Relaxed crystal structures

SrTi2O5 (Cmcm), relaxed in r2SCAN:
{"group": "Cmcm", "cell": {"a": 3.873, "b": 10.052, "c": 10.027}, "sites": [["Sr", "4c", 0, 0.0734, 0.25], ["Ti", "8f", 0, 0.3614, 0.059], ["O", "4c", 0, 0.3181, 0.25], ["O", "8f", 0, 0.1734, 0.5327], ["O", "8f", 0, 0.4581, 0.6104]]}

AlTi2O4N (Cmcm), relaxed in r2SCAN:
{"group": "Cmcm", "cell": {"a": 3.732, "b": 9.465, "c": 9.852}, "sites": [["Al", "4c", 0, 0.1851, 0.25], ["Ti", "8f", 0, 0.1392, 0.5753], ["N", "4c", 0, 0.7577, 0.25], ["O", "8f", 0, 0.0484, 0.1179], ["O", "8f", 0, 0.3117, 0.0665]]}

TiSi2O3N2 (Cmcm), relaxed in r2SCAN:
{"group": "Cmcm", "cell": {"a": 3.466, "b": 9.148, "c": 9.965}, "sites": [["Ti", "4c", 0, 0.1952, 0.25], ["Si", "8f", 0, 0.1387, 0.5361], ["O", "4c", 0, 0.761, 0.25], ["O", "8f", 0, 0.0352, 0.112], ["N", "8f", 0, 0.3109, 0.0655]]}

VSi2O2N3 (Cmcm), relaxed in r2SCAN:
{"group": "Cmcm", "cell": {"a": 3.571, "b": 8.959, "c": 9.243}, "sites": [["V", "4c", 0, 0.2085, 0.25], ["Si", "8f", 0, 0.1407, 0.5564], ["N", "4c", 0, 0.7745, 0.25], ["O", "8f", 0, 0.0456, 0.1148], ["N", "8f", 0, 0.3172, 0.0624]]}

BeTi2O5 (Cmcm), relaxed in r2SCAN:
{"group": "Cmcm", "cell": {"a": 2.98, "b": 9.101, "c": 12.117}, "sites": [["Be", "4c", 0, 0.4861, 0.25], ["Ti", "8f", 0, 0.2149, 0.3955], ["O", "4c", 0, 0.3177, 0.25], ["O", "8f", 0, 0.1641, 0.5527], ["O", "8f", 0, 0.5856, 0.3536]]}

ScTi2O4N (Cmcm), relaxed in r2SCAN:
{"group": "Cmcm", "cell": {"a": 3.796, "b": 9.848, "c": 10.183}, "sites": [["Sc", "4c", 0, 0.1979, 0.25], ["Ti", "8f", 0, 0.1348, 0.5715], ["N", "4c", 0, 0.7891, 0.25], ["O", "8f", 0, 0.045, 0.1127], ["O", "8f", 0, 0.3116, 0.0605]]}

Al2TiO5 (P-1), relaxed in r2SCAN:
{"group": "P-1", "cell": {"a": 4.822, "b": 5.436, "c": 6.777, "alpha": 71.08, "beta": 89.91, "gamma": 64.14}, "sites": [["Al", "1a", 0, 0, 0], ["Al", "1b", 0, 0, 0.5], ["Al", "2i", 0.3792, 0.2508, 0.2764], ["Ti", "2i", 0.3604, 0.285, 0.7704], ["O", "2i", 0.0185, 0.6349, 0.6512], ["O", "2i", 0.1969, 0.9938, 0.7522], ["O", "2i", 0.2514, 0.1668, 0.0531], ["O", "2i", 0.341, 0.6204, 0.1545], ["O", "2i", 0.4193, 0.834, 0.4516]]}
